Relaxed structures: NbAu2

Films of NbAu2 with (001) faces were cut to different thicknesses. Each has the bulk's composition, and bare surfaces. Indices refer to the conventional cell of the ordered crystal (Cmcm). On the hexagonal axes of the simpler crystal in which Nb and Au aren't told apart, (001) is of the type {0001}. The in-plane lattice was held at the bulk's, and all atoms relaxed.

NbAu2 (Cmcm), relaxed in PBEsol:
{"group": "Cmcm", "cell": {"a": 8.523, "b": 4.984, "c": 4.782}, "sites": [["Au", "8g", 0.1655, 0.3172, 0.75], ["Nb", "4c", 0, 0.1775, 0.25]]}

The (001) surface of NbAu2 (Cmcm), 4.8 Å film, relaxed in r2SCAN:
6
Lattice="4.9747 0.0043 0 -2.4365 4.3371 0 0 0 15.3911" pbc="T T F"
Au 2.962 2.178 6.365
Au 0.445 3.649 6.365
Nb 0.396 0.677 6.73
Nb 2.142 3.664 8.661
Au 2.093 0.692 9.027
Au -0.423 2.164 9.027

The (001) surface of NbAu2 (Cmcm), 4.8 Å film, relaxed in PBEsol:
6
Lattice="4.9369 0.0007 0 -2.4211 4.3024 0 0 0 15.3911" pbc="T T F"
Au 2.93 2.148 6.393
Au 0.435 3.607 6.393
Nb 0.397 0.68 6.726
Nb 2.118 3.624 8.665
Au 2.081 0.696 8.998
Au -0.414 2.155 8.998

The (001) surface of NbAu2 (Cmcm), 7.2 Å film, relaxed in r2SCAN:
9
Lattice="4.9747 0.0043 0 -2.4365 4.3371 0 0 0 17.7822" pbc="T T F"
Au 2.961 2.234 6.395
Au 0.494 3.676 6.395
Nb 0.41 0.702 6.681
Au 2.094 0.71 8.891
Au -0.409 2.173 8.891
Nb 2.115 3.618 8.891
Nb 0.41 0.702 11.101
Au 2.961 2.234 11.388
Au 0.494 3.676 11.388

The (001) surface of NbAu2 (Cmcm), 7.2 Å film, relaxed in PBEsol:
9
Lattice="4.9369 0.0007 0 -2.4211 4.3024 0 0 0 17.7822" pbc="T T F"
Au 2.934 2.213 6.439
Au 0.489 3.642 6.439
Nb 0.416 0.712 6.686
Au 2.074 0.697 8.891
Au -0.41 2.149 8.891
Nb 2.088 3.571 8.891
Nb 0.416 0.712 11.097
Au 2.934 2.213 11.343
Au 0.489 3.642 11.343

The (001) surface of NbAu2 (Cmcm), 9.6 Å film, relaxed in r2SCAN (doubtful: the cells may differ in a second way, such as a distortion that only some of them made, so their differences needn't come from the stated change):
12
Lattice="4.9747 0.0043 0 -2.4365 4.3371 0 0 0 20.1733" pbc="T T F"
Au 2.567 1.532 6.384
Au 0.075 2.988 6.384
Nb 0.002 0.004 6.63
Nb 1.765 3.019 8.728
Au 1.701 0.108 8.914
Au -0.74 1.535 8.914
Au 3.278 2.806 11.26
Au 0.837 4.233 11.26
Nb 0.773 1.323 11.445
Nb 2.536 4.338 13.544
Au 2.463 1.353 13.79
Au -0.029 2.81 13.79

The (001) surface of NbAu2 (Cmcm), 9.6 Å film, relaxed in PBEsol (doubtful: the cells may differ in a second way, such as a distortion that only some of them made, so their differences needn't come from the stated change):
12
Lattice="4.9369 0.0007 0 -2.4211 4.3024 0 0 0 20.1733" pbc="T T F"
Au 2.512 1.466 6.447
Au 0.046 2.908 6.447
Nb 2.493 4.265 6.66
Nb 1.719 2.941 8.784
Au 1.668 0.068 8.922
Au -0.759 1.486 8.922
Au 3.275 2.817 11.252
Au 0.848 4.235 11.252
Nb 0.797 1.362 11.389
Nb 0.022 0.038 13.513
Au 2.47 1.395 13.727
Au 0.004 2.837 13.727

The (001) surface of NbAu2 (Cmcm), 12.0 Å film, relaxed in r2SCAN:
15
Lattice="4.9747 0.0043 0 -2.4365 4.3371 0 0 0 22.5644" pbc="T T F"
Au 2.942 2.185 6.369
Au 0.461 3.636 6.369
Nb 0.389 0.665 6.638
Nb 2.105 3.6 8.778
Au 2.061 0.685 8.899
Au -0.414 2.132 8.899
Nb 0.49 0.838 11.282
Au 3.007 2.336 11.282
Au 0.56 3.766 11.282
Au 2.061 0.685 13.666
Au -0.414 2.132 13.666
Nb 2.105 3.6 13.787
Nb 0.389 0.665 15.927
Au 2.942 2.185 16.196
Au 0.461 3.636 16.196

The (001) surface of NbAu2 (Cmcm), 12.0 Å film, relaxed in PBEsol:
15
Lattice="4.9369 0.0007 0 -2.4211 4.3024 0 0 0 22.5644" pbc="T T F"
Au 2.914 2.161 6.429
Au 0.453 3.599 6.429
Nb 0.391 0.669 6.668
Nb 2.082 3.561 8.806
Au 2.046 0.68 8.918
Au -0.411 2.117 8.918
Nb 0.491 0.84 11.282
Au 2.98 2.314 11.282
Au 0.555 3.732 11.282
Au 2.046 0.68 13.646
Au -0.411 2.117 13.646
Nb 2.082 3.561 13.759
Nb 0.391 0.669 15.897
Au 2.914 2.161 16.135
Au 0.453 3.599 16.135
